Relaxed structures from a DFT study of amorphous Ni55W45

They can include metastable forms and reference structures, such as a clean host or a free molecule. Learned potentials proposed many of the starting structures, and made any amorphous part.

A host's cell (Ni55W45), relaxed in r2SCAN with forces of up to 0.21 eV/Å left:
100
Lattice="11.0281 0.0096 0.1203 0.01 10.634 -0.0949 0.1204 -0.0951 11.0632" pbc="T T T"
Ni 3.885 3.401 0.142
W 0.564 8.144 0.066
W 8.387 1.753 0.158
Ni 8.841 4.416 0.371
Ni 6.97 10.226 0.614
W 3.347 7.918 0.734
Ni 4.788 5.72 0.762
W 2.382 1.594 1.139
W 6.351 3.722 1.057
W 5.93 7.975 1.292
W 4.422 10.389 1.346
Ni 1.614 4.738 1.411
W 10.752 3.047 1.564
Ni 7.753 6.031 1.743
Ni 8.42 8.488 1.829
Ni 2.013 9.591 2.075
W 9.057 0.35 2.195
Ni 6.723 1.5 2.151
W 10.283 5.671 2.2
Ni 1.374 7.196 2.223
Ni 4.452 2.035 2.369
Ni 10.686 9.012 2.392
Ni 0.526 0.855 2.54
W 3.77 4.278 2.48
W 8.379 3.453 2.743
Ni 6.682 9.905 2.943
Ni 5.981 5.363 3.045
W 3.955 6.835 3.123
Ni 1.625 2.998 3.175
Ni 4.445 9.098 3.474
W 6.947 7.54 3.706
W 1.757 5.523 3.933
W 2.707 0.503 3.97
Ni 9.941 1.965 4.001
W 6.019 3.187 4.074
Ni 8.435 5.55 4.111
Ni 7.733 1.232 4.224
W 10.182 7.346 4.314
Ni 5.184 0.783 4.354
W 1.583 8.431 4.449
W 8.683 9.548 4.448
Ni 10.969 10.329 4.48
Ni 3.59 2.723 4.641
W 10.625 4.311 4.611
Ni 4.331 5.037 4.879
Ni 6.233 9.527 5.345
W 0.933 2.034 5.351
Ni 5.258 7.368 5.511
Ni 6.598 5.252 5.556
W 8.28 3.292 5.654
Ni 3.033 6.812 5.706
W 3.688 9.459 5.796
Ni 9.411 0.853 6.119
Ni 0.711 6.282 6.145
W 7.774 7.436 6.146
W 2.318 4.217 6.22
W 6.689 1.222 6.404
W 1.199 10.415 6.443
Ni 5.207 3.415 6.483
W 10.226 8.636 6.648
W 9.49 5.577 6.749
W 3.617 1.419 6.794
Ni 10.397 3.069 7.125
Ni 7.982 9.739 7.105
Ni 1.755 8.191 7.154
W 4.967 5.709 7.426
Ni 5.315 10.251 7.53
Ni 4.108 7.987 7.701
Ni 7.227 4.718 7.81
Ni 8.274 2.311 7.985
Ni 2.567 6.066 7.973
Ni 6.376 8.048 8.029
W 1.355 1.768 8.272
Ni 0.729 4.564 8.267
Ni 2.968 10.121 8.29
W 9.905 0.535 8.535
W 3.273 3.575 8.526
Ni 8.692 7.429 8.519
W 5.612 2.116 8.679
W 0.165 6.972 8.715
Ni 0.695 9.533 8.925
Ni 9.339 5.065 9.117
W 7.279 0.12 9.307
Ni 2.591 7.919 9.466
Ni 5.285 4.549 9.619
Ni 3.457 1.323 9.83
W 10.297 2.898 9.795
Ni 7.41 3.396 9.815
Ni 4.996 7.06 9.837
W 4.929 9.567 9.915
Ni 7.214 8.32 10.205
W 7.177 5.855 10.259
W 2.788 5.527 10.38
Ni 1.651 3.069 10.469
W 9.407 9.545 10.572
Ni 0.238 5.097 10.675
Ni 2.471 9.945 10.733
W 0.309 0.529 11.025
W 9.441 6.891 11.007
Ni 5.734 1.431 11.077

A host's cell (Ni55W45), relaxed in r2SCAN with forces of up to 0.17 eV/Å left:
100
Lattice="11.0962 0.2178 0.0594 0.215 10.6593 -0.0132 0.0634 -0.0161 10.9351" pbc="T T T"
W 6.541 0.513 0.137
Ni 4.168 10.137 0.127
W 2.127 1.495 0.192
W 8.824 4.567 0.231
Ni 9.168 6.979 0.153
Ni 5.813 8.541 0.169
W 1.944 9.31 0.165
W 5.973 3.209 0.368
W 6.56 6.096 0.421
Ni 3.577 3.405 0.763
Ni 3.749 7.35 0.858
W 10.572 8.973 1
Ni 11.114 0.891 1.183
W 8.789 2.242 1.397
Ni 0.298 3.4 1.356
W 7.92 8.886 1.524
Ni 4.345 1.335 1.625
W 2.267 5.307 1.803
W 10.838 6.171 1.816
Ni 1.671 7.767 2.023
Ni 4.783 5.272 2.089
Ni 5.839 10.043 2.177
Ni 7.139 4.052 2.307
Ni 3.77 9.146 2.285
Ni 2.131 0.291 2.373
Ni 9.305 10.748 2.45
W 8.275 6.364 2.494
Ni 6.599 1.509 2.618
W 5.76 7.517 2.564
Ni 9.465 4.173 2.862
W 2.454 2.633 2.953
Ni 0.542 9.698 3.043
W 10.974 2.047 3.408
W 4.991 3.253 3.414
Ni 3.417 6.971 3.427
Ni 9.614 8.412 3.368
Ni 0.604 4.44 3.55
W 4.201 0.436 4.04
W 8.379 2.17 4.212
W 0.799 7.216 4.187
Ni 2.593 9.061 4.229
W 7.431 10.078 4.177
Ni 9.831 6.196 4.4
W 2.857 4.785 4.541
Ni 5.083 8.774 4.526
W 7.574 4.689 4.739
Ni 1.633 0.608 4.807
W 7.458 7.427 4.819
W 10.069 10.466 4.818
W 5.161 5.96 4.952
Ni 6.047 1.813 5.191
Ni 3.501 2.383 5.314
Ni 10.007 3.981 5.257
Ni 1.194 2.892 5.362
Ni 9.66 8.253 5.748
Ni 0.773 5.273 5.886
Ni 0.899 9.112 5.88
Ni 10.275 1.849 6.001
W 2.765 7.167 6.139
Ni 8.025 0.644 6.348
Ni 6.028 10.291 6.309
W 5.335 3.818 6.505
W 3.425 9.745 6.516
W 8.008 3.147 6.8
W 9.355 5.856 6.821
W 5.337 7.931 6.845
Ni 6.881 5.94 7.039
W 1.055 0.693 7.222
W 2.692 4.118 7.168
Ni 11.271 7.392 7.189
W 4.079 1.37 7.37
Ni 7.747 8.522 7.351
W 0.154 3.55 7.595
W 10.139 9.876 7.629
Ni 4.466 5.769 7.848
Ni 1.601 8.848 8.173
Ni 9.673 1.61 8.254
Ni 6.193 1.966 8.271
Ni 1.964 6.219 8.417
Ni 7.667 0.185 8.57
Ni 9.126 4.129 8.73
Ni 2.144 2.173 8.787
W 5.579 9.906 8.815
Ni 4.297 3.506 8.987
Ni 8.369 6.393 8.965
Ni 3.03 10.569 9.038
W 6.608 4.514 9.076
Ni 6.091 7.175 9.106
W 3.664 8.023 9.166
W 10.78 8.139 9.477
Ni 0.405 0.044 9.567
Ni 10.782 5.632 9.623
Ni 8.008 2.357 9.848
W 8.031 8.685 9.804
Ni 4.468 1.465 9.999
W 1.782 4.209 10.148
W 10.728 2.702 10.187
W 4.148 5.527 10.343
W 9.234 0.198 10.508
Ni 1.574 6.795 10.725

A host's cell (Ni55W45), relaxed in r2SCAN with forces of up to 0.18 eV/Å left:
100
Lattice="10.8811 -0.1474 -0.0584 -0.1478 10.9706 -0.1657 -0.0582 -0.1661 10.8651" pbc="T T T"
Ni 5.802 5.414 -0.057
Ni 5.264 7.876 -0.05
W 10.825 0.393 -0.032
Ni 10.239 6.915 0.05
W 0.19 4.376 0.397
W 0.922 9 0.511
W 2.265 2.69 0.635
Ni 9.238 9.254 0.638
Ni 6.344 9.979 0.61
W 3.15 5.181 0.8
W 7.626 7.192 0.875
Ni 8.661 0.623 1.109
W 3.792 10.014 1.135
Ni 3.148 7.63 1.253
W 8.414 3.059 1.554
W 5.223 3.427 1.638
Ni 1.08 6.512 1.835
Ni 1.734 0.292 1.873
Ni 9.56 5.462 1.87
Ni 5.101 6.216 2.035
Ni 3.794 1.413 2.12
Ni 10.744 1.985 2.112
W 6.286 1.024 2.186
W 10.104 7.862 2.525
W 7.199 5.179 2.591
W 5.422 8.566 2.617
W 7.833 9.864 2.723
W 10.334 10.538 2.659
Ni 3.124 3.658 2.864
W 0.808 4.274 2.978
W 1.844 8.942 3.184
Ni 8.697 1.354 3.46
W 3.11 6.33 3.479
Ni 7.694 7.502 3.464
Ni 6.888 2.987 3.707
Ni 9.331 3.688 3.682
W 4.092 10.619 3.774
W 2.119 1.412 4.045
Ni 4.569 2.289 4.15
Ni 5.016 4.591 4.17
Ni 9.29 6.032 4.226
Ni 0.769 6.431 4.316
Ni 5.664 6.777 4.443
W 6.447 0.768 4.832
Ni 3.842 8.361 4.846
Ni 9.496 8.418 4.833
Ni 0.416 10.414 4.89
W 10.739 1.911 5.032
Ni 7.524 4.73 5.108
W 6.575 9.104 5.109
W 2.446 4.078 5.17
W 8.879 10.725 5.291
Ni 1.188 8.211 5.745
Ni 2.539 10.206 5.657
W 8.305 2.45 5.809
W 10.469 4.469 5.797
Ni 3.706 6.201 5.897
Ni 7.647 6.968 5.998
Ni 5.82 3.009 6.179
W 3.584 1.526 6.27
Ni 4.809 10.289 6.446
W 5.806 5.42 6.591
W 10.067 6.839 6.653
Ni 5.402 7.848 6.873
Ni 10.44 9.373 6.881
Ni 1.263 0.765 6.999
Ni 7.137 0.253 7.199
W 1.376 3.166 7.307
W 1.767 5.908 7.335
W 3.027 8.34 7.252
W 7.955 8.976 7.418
Ni 3.839 3.964 7.492
Ni 8.294 4.925 7.519
Ni 9.853 3.03 7.777
W 9.665 0.59 7.982
Ni 3.186 10.737 8.144
W 5.293 1.574 8.206
Ni 7.648 2.412 8.186
Ni 6.06 4.189 8.618
Ni 0.608 7.925 8.599
Ni 0.895 10.331 8.713
W 10.606 5.112 8.812
W 6.664 6.672 8.792
Ni 2.875 1.973 8.896
Ni 9.038 7.067 8.892
W 5.358 9.489 8.897
W 4.015 6.149 8.988
Ni 9.684 9.38 9.224
Ni 2.096 4.271 9.402
Ni 0.592 2.26 9.482
W 7.653 0.182 9.691
W 2.986 8.704 9.752
Ni 7.532 8.667 9.899
Ni 4.284 3.459 10.035
Ni 9.24 2.264 10.094
Ni 1.647 6.499 10.231
W 8.309 4.857 10.313
Ni 2.392 0.17 10.513
W 6.679 2.657 10.494
W 4.843 0.832 10.639

A host's cell (Ni55W45), relaxed in r2SCAN with forces of up to 0.19 eV/Å left:
100
Lattice="10.9263 0.1118 0.0852 0.1116 10.6357 0.0921 0.0875 0.0891 11.1491" pbc="T T T"
W 4.161 5.068 0.186
W 4.637 8.276 0.441
W 9.011 7.644 0.454
Ni 1.485 5.338 0.651
Ni 4.164 2.353 0.815
Ni 9.99 5.368 0.776
W 7.481 5.246 1.032
Ni 3.866 10.517 1.035
Ni 0.405 7.505 1.343
Ni 9.536 1.61 1.424
Ni 0.263 3.31 1.369
Ni 6.117 10.249 1.541
W 1.905 1.238 1.639
Ni 8.474 10.181 1.716
W 6.918 1.876 1.816
Ni 5.461 6.573 1.999
Ni 2.445 8.622 1.993
Ni 7.196 8.142 2.18
Ni 10.911 10.023 2.248
W 5.265 4.083 2.434
W 3.053 6.361 2.38
W 2.497 3.714 2.459
W 9.11 3.803 2.727
Ni 9.311 6.67 2.673
Ni 0.374 5.285 2.948
W 4.406 1.278 3.083
W 4.717 8.881 3.09
Ni 0.235 1.701 3.322
W 7.254 5.657 3.616
Ni 2.079 10.148 3.616
W 8.753 1.369 3.823
W 0.572 7.765 3.779
W 9.04 8.936 3.754
W 6.705 10.571 3.97
W 6.557 3.068 4.406
Ni 2.227 5.62 4.516
W 4.806 6.174 4.58
Ni 2.892 8.029 4.579
Ni 6.652 7.997 4.633
W 2.471 1.433 4.845
W 0.83 3.499 4.779
Ni 10.87 10.361 4.792
W 3.857 3.72 4.899
Ni 8.96 6.758 5.038
Ni 4.049 10.052 5.182
W 9.073 4.172 5.338
Ni 5.07 1.455 5.604
Ni 0.123 5.727 5.575
Ni 10.098 1.843 5.814
Ni 8.668 10.204 5.823
Ni 1.818 9.7 6.217
W 6.916 5.567 6.26
W 10.63 8.164 6.331
W 7.642 1.771 6.481
W 6.129 9.806 6.491
W 2.493 6.873 6.702
Ni 7.984 8.144 6.667
Ni 1.18 1.677 6.847
Ni 2.013 4.453 6.773
Ni 5.479 7.394 6.772
Ni 3.549 2.748 7.09
Ni 5.932 3.409 7.076
Ni 10.7 3.869 7.293
Ni 4.328 5.208 7.291
Ni 9.106 6.068 7.324
Ni 3.765 8.847 7.313
W 10.476 10.452 7.444
W 3.33 0.496 7.63
Ni 5.586 1.117 7.934
Ni 8.346 3.953 7.873
Ni 0.417 6.095 7.942
W 7.96 10.494 8.449
W 9.764 1.972 8.668
Ni 7.114 7.431 8.681
W 9.529 8.104 8.749
W 1.471 8.351 8.678
Ni 1.214 0.258 8.818
Ni 1.773 2.788 8.76
Ni 5.608 9.386 8.849
Ni 7.095 2.424 9.11
W 6.347 5.022 9.07
W 4.39 7.149 9.084
W 2.494 5.42 9.292
W 4.367 3.212 9.358
Ni 3.43 9.545 9.711
Ni 8.754 5.903 9.832
W 10.993 4.432 9.851
Ni 2.944 1.218 10.236
Ni 0.238 6.843 10.204
W 5.528 0.795 10.354
W 10.05 9.985 10.507
Ni 8.114 1.063 10.743
W 0.373 1.638 10.707
W 8.754 3.435 10.786
Ni 6.461 6.891 10.846
W 7.271 9.279 10.753
Ni 2.559 7.428 10.948
Ni 2.269 3.369 10.996
Ni 6.232 3.429 11.138
W 1.579 9.772 11.237
